Relaxed structures: amorphous Sc0.7Y0.3O0.91N0.39 on 4H-SiC

The learned potential PET-MAD made the insulator by melting and quenching. DFT then relaxed each cell, the stacks only partly.

A periodic stack with two interfaces, and hydrogen caps where the channel is cut (C120H24N20O48Sc31Si120Y13), relaxed in r2SCAN:
376
Lattice="9.2284 5.328 0 -9.2284 5.328 0 0 0 44.6301" pbc="T T T"
Si -4.573 2.734 0.012
Si 1.52 2.738 0.019
Si 4.609 2.69 0.037
Si -1.539 2.696 0.397
C 3.046 1.813 0.615
C -7.739 4.479 0.558
C -4.645 4.512 0.582
C -1.562 4.497 0.569
C 1.521 4.488 0.641
C 4.595 4.466 0.625
C 7.668 4.469 0.58
C -3.075 7.132 0.609
C 0.015 7.137 0.578
C 3.1 7.156 0.598
C -3.075 1.796 0.661
C 0.007 1.814 0.658
Si 3.073 1.782 2.506
Si 4.614 4.44 2.501
Si -4.628 4.461 2.491
Si -1.543 4.458 2.545
Si 1.542 4.453 2.515
Si -3.076 7.111 2.493
Si 0.01 7.114 2.478
Si 3.076 7.114 2.492
Si -1.542 9.764 2.469
Si 1.525 9.769 2.472
Si 0.007 1.771 2.559
Si 6.15 7.095 2.562
C -1.538 0.888 3.142
C 1.538 0.888 3.142
C -6.152 3.552 3.142
C -3.076 3.552 3.142
C 0 3.552 3.142
C 3.076 3.552 3.142
C 6.152 3.552 3.142
C -4.614 6.216 3.142
C -1.538 6.216 3.142
C 1.538 6.216 3.142
C 4.614 6.216 3.142
C 0 8.88 3.142
Si -1.538 0.888 5.036
Si 1.538 0.888 5.036
Si -6.152 3.552 5.036
Si -3.076 3.552 5.036
Si 0 3.552 5.036
Si 3.076 3.552 5.036
Si 6.152 3.552 5.036
Si -4.614 6.216 5.036
Si -1.538 6.216 5.036
Si 1.538 6.216 5.036
Si 4.614 6.216 5.036
Si 0 8.88 5.036
C -3.076 1.776 5.666
C 0 1.776 5.666
C 3.076 1.776 5.666
C -7.69 4.44 5.666
C -4.614 4.44 5.666
C -1.538 4.44 5.666
C 1.538 4.44 5.666
C 4.614 4.44 5.666
C 7.69 4.44 5.666
C -3.076 7.104 5.666
C 0 7.104 5.666
C 3.076 7.104 5.666
Si -3.076 1.776 7.554
Si 0 1.776 7.554
Si 3.076 1.776 7.554
Si -7.69 4.44 7.554
Si -4.614 4.44 7.554
Si -1.538 4.44 7.554
Si 1.538 4.44 7.554
Si 4.614 4.44 7.554
Si 7.69 4.44 7.554
Si -3.076 7.104 7.554
Si 0 7.104 7.554
Si 3.076 7.104 7.554
C 0 0 8.178
C -4.614 2.664 8.178
C -1.538 2.664 8.178
C 1.538 2.664 8.178
C 4.614 2.664 8.178
C -6.152 5.328 8.178
C -3.076 5.328 8.178
C 0 5.328 8.178
C 3.076 5.328 8.178
C 6.152 5.328 8.178
C -1.538 7.992 8.178
C 1.538 7.992 8.178
Si 0 0 10.071
Si -4.614 2.664 10.071
Si -1.538 2.664 10.071
Si 1.538 2.664 10.071
Si 4.614 2.664 10.071
Si -6.152 5.328 10.071
Si -3.076 5.328 10.071
Si 0 5.328 10.071
Si 3.076 5.328 10.071
Si 6.152 5.328 10.071
Si -1.538 7.992 10.071
Si 1.538 7.992 10.071
C -3.076 1.776 10.702
C 0 1.776 10.702
C 3.076 1.776 10.702
C -7.69 4.44 10.702
C -4.614 4.44 10.702
C -1.538 4.44 10.702
C 1.538 4.44 10.702
C 4.614 4.44 10.702
C 7.69 4.44 10.702
C -3.076 7.104 10.702
C 0 7.104 10.702
C 3.076 7.104 10.702
H -3.076 1.776 11.772
H 0 1.776 11.772
H 3.076 1.776 11.772
H -7.69 4.44 11.772
H -4.614 4.44 11.772
H -1.538 4.44 11.772
H 1.538 4.44 11.772
H 4.614 4.44 11.772
H 7.69 4.44 11.772
H -3.076 7.104 11.772
H 0 7.104 11.772
H 3.076 7.104 11.772
H -3.076 1.776 15.632
H 0 1.776 15.632
H 3.076 1.776 15.632
H -7.69 4.44 15.632
H -4.614 4.44 15.632
H -1.538 4.44 15.632
H 1.538 4.44 15.632
H 4.614 4.44 15.632
H 7.69 4.44 15.632
H -3.076 7.104 15.632
H 0 7.104 15.632
H 3.076 7.104 15.632
C -3.076 1.776 16.702
C 0 1.776 16.702
C 3.076 1.776 16.702
C -7.69 4.44 16.702
C -4.614 4.44 16.702
C -1.538 4.44 16.702
C 1.538 4.44 16.702
C 4.614 4.44 16.702
C 7.69 4.44 16.702
C -3.076 7.104 16.702
C 0 7.104 16.702
C 3.076 7.104 16.702
Si 0 0 17.333
Si -4.614 2.664 17.333
Si -1.538 2.664 17.333
Si 1.538 2.664 17.333
Si 4.614 2.664 17.333
Si -6.152 5.328 17.333
Si -3.076 5.328 17.333
Si 0 5.328 17.333
Si 3.076 5.328 17.333
Si 6.152 5.328 17.333
Si -1.538 7.992 17.333
Si 1.538 7.992 17.333
C 0 0 19.227
C -4.614 2.664 19.227
C -1.538 2.664 19.227
C 1.538 2.664 19.227
C 4.614 2.664 19.227
C -6.152 5.328 19.227
C -3.076 5.328 19.227
C 0 5.328 19.227
C 3.076 5.328 19.227
C 6.152 5.328 19.227
C -1.538 7.992 19.227
C 1.538 7.992 19.227
Si -3.076 1.776 19.85
Si 0 1.776 19.85
Si 3.076 1.776 19.85
Si -7.69 4.44 19.85
Si -4.614 4.44 19.85
Si -1.538 4.44 19.85
Si 1.538 4.44 19.85
Si 4.614 4.44 19.85
Si 7.69 4.44 19.85
Si -3.076 7.104 19.85
Si 0 7.104 19.85
Si 3.076 7.104 19.85
C -3.076 1.776 21.738
C 0 1.776 21.738
C 3.076 1.776 21.738
C -7.69 4.44 21.738
C -4.614 4.44 21.738
C -1.538 4.44 21.738
C 1.538 4.44 21.738
C 4.614 4.44 21.738
C 7.69 4.44 21.738
C -3.076 7.104 21.738
C 0 7.104 21.738
C 3.076 7.104 21.738
Si -1.538 0.888 22.369
Si 1.538 0.888 22.369
Si -6.152 3.552 22.369
Si -3.076 3.552 22.369
Si 0 3.552 22.369
Si 3.076 3.552 22.369
Si 6.152 3.552 22.369
Si -4.614 6.216 22.369
Si -1.538 6.216 22.369
Si 1.538 6.216 22.369
Si 4.614 6.216 22.369
Si 0 8.88 22.369
C -1.538 0.888 24.262
C 1.538 0.888 24.262
C -6.152 3.552 24.262
C -3.076 3.552 24.262
C 0 3.552 24.262
C 3.076 3.552 24.262
C 6.152 3.552 24.262
C -4.614 6.216 24.262
C -1.538 6.216 24.262
C 1.538 6.216 24.262
C 4.614 6.216 24.262
C 0 8.88 24.262
Si -0.003 1.776 24.897
Si -4.606 4.422 24.886
Si -1.533 4.434 24.899
Si 1.542 4.436 24.898
Si 4.613 4.433 24.906
Si -6.147 7.103 24.88
Si -3.073 7.093 24.895
Si 0.005 7.094 24.916
Si 3.075 7.096 24.916
Si 6.152 7.089 24.901
Si -1.537 9.756 24.906
Si 1.534 9.762 24.892
C -0.006 1.761 26.792
C -4.59 4.368 26.775
C -1.527 4.399 26.786
C 1.559 4.398 26.769
C 4.624 4.396 26.803
C -3.062 7.046 26.795
C 6.156 7.035 26.795
C -6.128 7.067 26.763
C 0.023 7.058 26.822
C 3.073 7.069 26.823
C -1.527 9.709 26.812
C 1.535 9.75 26.781
Si -6.123 5.277 27.323
Si -1.565 2.626 27.414
Si 1.561 2.629 27.367
Si -3.062 5.252 27.39
Si 6.168 5.254 27.436
Si -4.589 7.942 27.398
Si -1.516 7.919 27.427
Si 4.625 7.912 27.44
Si 1.544 7.987 27.443
Si -0.012 10.644 27.423
Si 0.033 5.25 27.473
Si 3.077 5.274 27.475
O -6.025 5.237 28.948
O -0.037 0.063 29.045
O 1.634 2.612 29.017
O -1.683 2.659 29.062
O 6.148 5.127 29.101
O -3.083 5.173 29.079
O -1.591 7.796 29.09
O 4.724 7.785 29.094
O -4.538 7.876 29.076
O 1.539 8.079 29.109
N 0.067 5.173 29.182
N 3.088 5.242 29.198
Sc -4.635 6.01 30.248
Sc 1.545 6.346 30.163
Sc 3.147 3.414 30.271
Y -7.674 4.904 30.305
Sc -1.448 5.984 30.281
Sc 4.697 6.041 30.321
Y -0.022 2.915 30.381
Sc -2.725 8.86 30.384
Sc -3.228 3.328 30.48
O -6.179 6.828 31.095
O 4.759 4.159 31.362
O -3.133 6.9 31.43
O 0.004 6.489 31.519
O -1.643 4.25 31.564
O 3.13 6.668 31.633
O 0.584 1.189 31.679
N -4.704 4.358 31.675
O 5.924 7.064 31.663
N 1.792 3.809 32.157
O -1.653 9.148 32.184
O 1.367 9.125 32.28
Sc 3.167 8.398 32.669
Sc 2.23 1.861 32.812
Sc -3.467 5.354 33.018
Sc 2.993 5.244 33.134
Sc -0.067 7.63 33.119
Y 8.952 5.3 33.193
Y -0.117 4.642 33.332
Y -3.467 8.415 33.334
Sc 5.944 7.107 33.716
O -5.044 6.774 33.764
O 5.016 5.186 33.885
N 1.362 6.318 33.883
O -1.356 1.581 33.992
N -1.713 6.567 34.157
O -3.188 3.839 34.4
O -7.709 6.188 34.596
O 3.641 7.75 34.612
O -0.134 9.047 34.747
N -0.211 3.815 35.49
O 2.824 4.647 35.523
Sc -5.944 6.187 35.603
O -3.36 8.418 35.645
Sc 2.151 6.568 35.695
Y -2.002 5.098 35.937
O 6.124 6.806 35.875
Sc -1.459 8.012 35.916
Sc -1.167 2.048 35.964
Y 4.936 4.975 36.109
Y -4.495 3.171 36.393
O -4.162 5.489 36.35
Sc 0.838 9.448 36.458
Sc 1.505 3.432 36.566
O -6.497 4.548 36.944
O 0.759 7.452 36.879
N 3.112 2.099 37.326
O 3.981 6.641 37.419
N -0.897 9.746 37.487
O 0.134 1.859 37.562
O -2.317 3.514 37.636
N -1.899 6.874 37.634
Sc -3.987 7.09 37.596
O 5.224 3.88 38.341
N 1.264 4.486 38.419
Sc -0.135 6.408 38.613
Sc -6.384 5.713 38.672
Sc -0.417 3.435 38.879
Sc -2.001 8.822 38.878
Sc -0.294 0.488 38.993
Sc 3.181 3.731 39.027
Sc 5.077 6.164 39.106
Sc -3.1 4.302 39.392
N -4.466 5.872 39.428
N -7.875 5.145 40.031
O 7.141 5.315 39.969
N -1.204 4.959 40.052
O -0.625 7.716 40.071
N -3.802 2.512 40.234
N 3.646 5.366 40.312
O -0.215 2.148 40.452
O 2.855 2.57 40.698
Y 1.497 4.421 41.547
Sc 1.255 1.239 41.631
Y -2.153 1.555 41.621
Y -4.833 6.308 41.636
Y 3.555 7.338 41.675
Y 0.084 9.032 41.704
Sc -1.442 6.179 41.781
Sc 4.598 4.416 42.005
N -0.155 0.33 42.818
N -1.455 7.92 42.818
O -0.036 5.294 42.943
N 2.993 5.371 42.892
O -6.33 5.504 42.912
O -3.093 5.47 42.876
N 6.004 5.47 42.876
O 1.683 8.062 42.889
O -4.31 2.808 43.049
O 1.386 2.806 43.019
O -4.632 7.98 43.018
Si -0.075 0.069 44.508
Si -1.54 8.024 44.503
Si 6.128 5.34 44.551
Si -6.225 5.382 44.574
Si -3.12 5.395 44.552
Si 0.02 5.375 44.606
Si 3.06 5.371 44.593
Si 1.563 8.027 44.557

A periodic stack with two interfaces, and hydrogen caps where the channel is cut (C120H24N20O48Sc31Si120Y13), relaxed in r2SCAN:
376
Lattice="9.2284 5.328 0 -9.2284 5.328 0 0 0 45.8219" pbc="T T T"
Si -3.003 5.336 0.043
Si 6.141 5.349 -0.004
Si -1.523 7.995 0.364
C 0.016 1.78 0.601
C -1.514 4.414 0.649
C 1.554 4.42 0.616
C 4.616 4.443 0.61
C -4.592 4.454 0.598
C 7.704 4.459 0.594
C -6.134 7.089 0.618
C 0.003 7.066 0.594
C 3.053 7.107 0.589
C 6.156 7.097 0.634
C 1.542 9.754 0.584
C -3.079 7.122 0.657
Si 0.008 1.779 2.486
Si -7.683 4.437 2.478
Si -4.612 4.437 2.494
Si -1.531 4.425 2.515
Si 1.539 4.431 2.501
Si 4.608 4.446 2.504
Si 7.694 4.452 2.538
Si -6.154 7.101 2.503
Si 0.009 7.092 2.534
Si 3.072 7.108 2.481
Si 6.149 7.103 2.505
Si -3.083 7.105 2.563
C -1.538 0.888 3.142
C 1.538 0.888 3.142
C -6.152 3.552 3.142
C -3.076 3.552 3.142
C 0 3.552 3.142
C 3.076 3.552 3.142
C 6.152 3.552 3.142
C -4.614 6.216 3.142
C -1.538 6.216 3.142
C 1.538 6.216 3.142
C 4.614 6.216 3.142
C 0 8.88 3.142
Si -1.538 0.888 5.036
Si 1.538 0.888 5.036
Si -6.152 3.552 5.036
Si -3.076 3.552 5.036
Si 0 3.552 5.036
Si 3.076 3.552 5.036
Si 6.152 3.552 5.036
Si -4.614 6.216 5.036
Si -1.538 6.216 5.036
Si 1.538 6.216 5.036
Si 4.614 6.216 5.036
Si 0 8.88 5.036
C -3.076 1.776 5.666
C 0 1.776 5.666
C 3.076 1.776 5.666
C -7.69 4.44 5.666
C -4.614 4.44 5.666
C -1.538 4.44 5.666
C 1.538 4.44 5.666
C 4.614 4.44 5.666
C 7.69 4.44 5.666
C -3.076 7.104 5.666
C 0 7.104 5.666
C 3.076 7.104 5.666
Si -3.076 1.776 7.554
Si 0 1.776 7.554
Si 3.076 1.776 7.554
Si -7.69 4.44 7.554
Si -4.614 4.44 7.554
Si -1.538 4.44 7.554
Si 1.538 4.44 7.554
Si 4.614 4.44 7.554
Si 7.69 4.44 7.554
Si -3.076 7.104 7.554
Si 0 7.104 7.554
Si 3.076 7.104 7.554
C 0 0 8.178
C -4.614 2.664 8.178
C -1.538 2.664 8.178
C 1.538 2.664 8.178
C 4.614 2.664 8.178
C -6.152 5.328 8.178
C -3.076 5.328 8.178
C 0 5.328 8.178
C 3.076 5.328 8.178
C 6.152 5.328 8.178
C -1.538 7.992 8.178
C 1.538 7.992 8.178
Si 0 0 10.071
Si -4.614 2.664 10.071
Si -1.538 2.664 10.071
Si 1.538 2.664 10.071
Si 4.614 2.664 10.071
Si -6.152 5.328 10.071
Si -3.076 5.328 10.071
Si 0 5.328 10.071
Si 3.076 5.328 10.071
Si 6.152 5.328 10.071
Si -1.538 7.992 10.071
Si 1.538 7.992 10.071
C -3.076 1.776 10.702
C 0 1.776 10.702
C 3.076 1.776 10.702
C -7.69 4.44 10.702
C -4.614 4.44 10.702
C -1.538 4.44 10.702
C 1.538 4.44 10.702
C 4.614 4.44 10.702
C 7.69 4.44 10.702
C -3.076 7.104 10.702
C 0 7.104 10.702
C 3.076 7.104 10.702
H -3.076 1.776 11.772
H 0 1.776 11.772
H 3.076 1.776 11.772
H -7.69 4.44 11.772
H -4.614 4.44 11.772
H -1.538 4.44 11.772
H 1.538 4.44 11.772
H 4.614 4.44 11.772
H 7.69 4.44 11.772
H -3.076 7.104 11.772
H 0 7.104 11.772
H 3.076 7.104 11.772
H -3.076 1.776 15.632
H 0 1.776 15.632
H 3.076 1.776 15.632
H -7.69 4.44 15.632
H -4.614 4.44 15.632
H -1.538 4.44 15.632
H 1.538 4.44 15.632
H 4.614 4.44 15.632
H 7.69 4.44 15.632
H -3.076 7.104 15.632
H 0 7.104 15.632
H 3.076 7.104 15.632
C -3.076 1.776 16.702
C 0 1.776 16.702
C 3.076 1.776 16.702
C -7.69 4.44 16.702
C -4.614 4.44 16.702
C -1.538 4.44 16.702
C 1.538 4.44 16.702
C 4.614 4.44 16.702
C 7.69 4.44 16.702
C -3.076 7.104 16.702
C 0 7.104 16.702
C 3.076 7.104 16.702
Si 0 0 17.333
Si -4.614 2.664 17.333
Si -1.538 2.664 17.333
Si 1.538 2.664 17.333
Si 4.614 2.664 17.333
Si -6.152 5.328 17.333
Si -3.076 5.328 17.333
Si 0 5.328 17.333
Si 3.076 5.328 17.333
Si 6.152 5.328 17.333
Si -1.538 7.992 17.333
Si 1.538 7.992 17.333
C 0 0 19.227
C -4.614 2.664 19.227
C -1.538 2.664 19.227
C 1.538 2.664 19.227
C 4.614 2.664 19.227
C -6.152 5.328 19.227
C -3.076 5.328 19.227
C 0 5.328 19.227
C 3.076 5.328 19.227
C 6.152 5.328 19.227
C -1.538 7.992 19.227
C 1.538 7.992 19.227
Si -3.076 1.776 19.85
Si 0 1.776 19.85
Si 3.076 1.776 19.85
Si -7.69 4.44 19.85
Si -4.614 4.44 19.85
Si -1.538 4.44 19.85
Si 1.538 4.44 19.85
Si 4.614 4.44 19.85
Si 7.69 4.44 19.85
Si -3.076 7.104 19.85
Si 0 7.104 19.85
Si 3.076 7.104 19.85
C -3.076 1.776 21.738
C 0 1.776 21.738
C 3.076 1.776 21.738
C -7.69 4.44 21.738
C -4.614 4.44 21.738
C -1.538 4.44 21.738
C 1.538 4.44 21.738
C 4.614 4.44 21.738
C 7.69 4.44 21.738
C -3.076 7.104 21.738
C 0 7.104 21.738
C 3.076 7.104 21.738
Si -1.538 0.888 22.369
Si 1.538 0.888 22.369
Si -6.152 3.552 22.369
Si -3.076 3.552 22.369
Si 0 3.552 22.369
Si 3.076 3.552 22.369
Si 6.152 3.552 22.369
Si -4.614 6.216 22.369
Si -1.538 6.216 22.369
Si 1.538 6.216 22.369
Si 4.614 6.216 22.369
Si 0 8.88 22.369
C -1.538 0.888 24.262
C 1.538 0.888 24.262
C -6.152 3.552 24.262
C -3.076 3.552 24.262
C 0 3.552 24.262
C 3.076 3.552 24.262
C 6.152 3.552 24.262
C -4.614 6.216 24.262
C -1.538 6.216 24.262
C 1.538 6.216 24.262
C 4.614 6.216 24.262
C 0 8.88 24.262
Si 3.061 7.09 24.843
Si 0.007 1.787 24.904
Si 3.078 1.784 24.929
Si -4.631 4.447 24.85
Si 1.537 4.431 24.919
Si 7.676 4.433 24.919
Si -7.706 4.453 24.89
Si -1.536 4.455 24.896
Si -3.072 7.1 24.911
Si 0.019 7.101 24.885
Si 6.168 7.081 24.862
Si 4.61 4.445 24.961
C -7.744 4.498 26.749
C 3.059 7.085 26.745
C -0.009 1.809 26.787
C 3.105 1.807 26.842
C -4.693 4.424 26.777
C 1.512 4.427 26.805
C -1.569 4.481 26.767
C -3.067 7.087 26.8
C 0.082 7.089 26.752
C 6.184 7.067 26.806
C -1.573 9.747 26.815
C 4.588 4.481 26.888
Si 4.62 7.942 26.896
Si -1.465 7.934 27.326
Si -1.542 2.725 27.381
Si -0.012 5.319 27.408
Si 9.159 5.366 27.384
Si 1.596 8.081 27.418
Si 1.542 2.672 27.477
Si 4.678 2.706 27.469
Si -3.147 5.295 27.475
Si -6.259 5.375 27.481
Si 2.987 5.345 27.564
Si 6.145 5.287 27.658
O -1.174 7.688 28.918
O -0.201 0.165 29.021
O -1.625 2.858 28.983
O 1.611 2.671 29.118
N -3.455 5.013 29.11
O -0.084 5.295 29.1
O -4.325 8.096 29.117
N 1.868 8.281 29.089
N -6.353 5.333 29.186
N 2.673 5.54 29.227
N 6.2 5.283 29.386
Y -5.004 3.566 29.633
Sc 0.787 7.012 30.072
Sc -8.109 4.692 30.205
Sc -1.797 4.891 30.265
Y -5.744 7.065 30.359
Y -2.272 8.482 30.415
Y -1.426 1.534 30.585
Sc 1.253 4.117 30.571
Y 4.277 5.313 30.625
O 5.174 7.501 31.077
O 2.948 3.551 31.41
N -0.084 8.647 31.379
N -0.712 3.597 31.478
N -2.4 6.522 31.572
O 0.642 0.814 31.674
O 1.308 5.961 31.865
O -5.753 6.042 32.372
Y -0.497 6.938 32.945
O 4.44 5.378 32.99
Sc -0.386 10.139 32.962
Sc 5.254 7.359 33.053
Y -3.759 5.978 33.182
Sc 1.8 1.515 33.274
N 7.263 6.261 33.394
Y -0.916 3.441 33.627
O 3.348 7.678 33.589
Sc 2.501 5.865 33.686
O -3.308 3.822 33.756
O -1.609 8.658 33.866
O 1.222 3.263 34.04
Sc 5.883 4.407 34.037
N -8.354 5.369 34.488
O -1.784 5.757 34.476
O 1.051 6.955 34.616
O -4.225 7.875 34.658
Y 2.346 8.931 35.057
Sc -1.217 0.705 35.5
Sc -2.338 7.386 35.6
Sc -3.043 4.207 35.792
O -1.533 2.728 36.001
N 6.194 4.862 35.967
O 2.942 5.568 36.072
N -4.899 3.66 36.421
Y 3.782 3.484 36.546
Sc 1.118 6.503 36.693
O -0.728 7.495 36.733
N -3.202 6.032 36.946
O 1.672 8.386 37.115
Sc 4.196 7.012 37.384
O 8.455 5.6 37.539
Sc -5.011 5.387 37.719
O 3.068 1.789 37.968
Sc 6.407 4.908 37.962
Sc -0.018 9.088 37.974
Y -1.285 2.491 38.239
O 4.501 4.412 38.291
Sc -1.584 6.399 38.32
O 6.016 6.869 38.484
N 0.493 5.995 38.61
O -1.937 8.516 38.668
O -1.816 4.435 39.105
N 3.339 6.952 39.176
O -4.638 4.67 39.489
O 0.373 2.815 39.594
Sc 2.124 1.992 39.944
Sc 1.562 7.318 40.024
O 0.316 9.008 40.045
Sc 0.007 4.797 40.134
Sc -4.806 2.819 40.39
Y 4 4.928 40.375
Sc -3.132 5.27 40.697
Sc -1.576 8.423 40.651
N -1.389 6.421 40.849
O 5.928 4.061 41.174
N 2.79 3.329 41.419
O -7.318 6.085 41.471
O 2.756 8.494 41.512
N 1.334 5.927 41.658
O 4.684 6.523 41.733
O -3.262 3.597 41.79
O -4.406 6.155 41.98
Y 1.027 9.737 42.537
Sc -6.062 7.054 42.742
O -1.21 8.531 42.72
Sc -0.26 6.674 42.84
Sc -3.064 1.88 43.037
Sc 1.713 4.31 42.974
Sc 2.996 7.105 42.989
Sc 6.079 3.66 43.061
Sc -4.327 4.631 43.304
N 1.332 7.898 43.978
O 0.047 0.064 44.146
O -6.126 5.342 44.126
O 3.035 5.306 44.149
N 4.611 7.992 44.094
O -1.615 2.618 44.17
O 1.743 2.641 44.154
O 0.068 5.175 44.161
O 6.166 5.338 44.161
O -4.548 8.005 44.173
O -2.876 5.502 44.265
Si 0.04 0.028 45.736
Si 1.507 7.991 45.665
Si -1.531 2.647 45.773
Si 1.565 2.638 45.786
Si 4.604 2.672 45.813
Si -6.156 5.319 45.793
Si 0.007 5.254 45.803
Si 3.073 5.329 45.802
Si 4.614 7.982 45.794
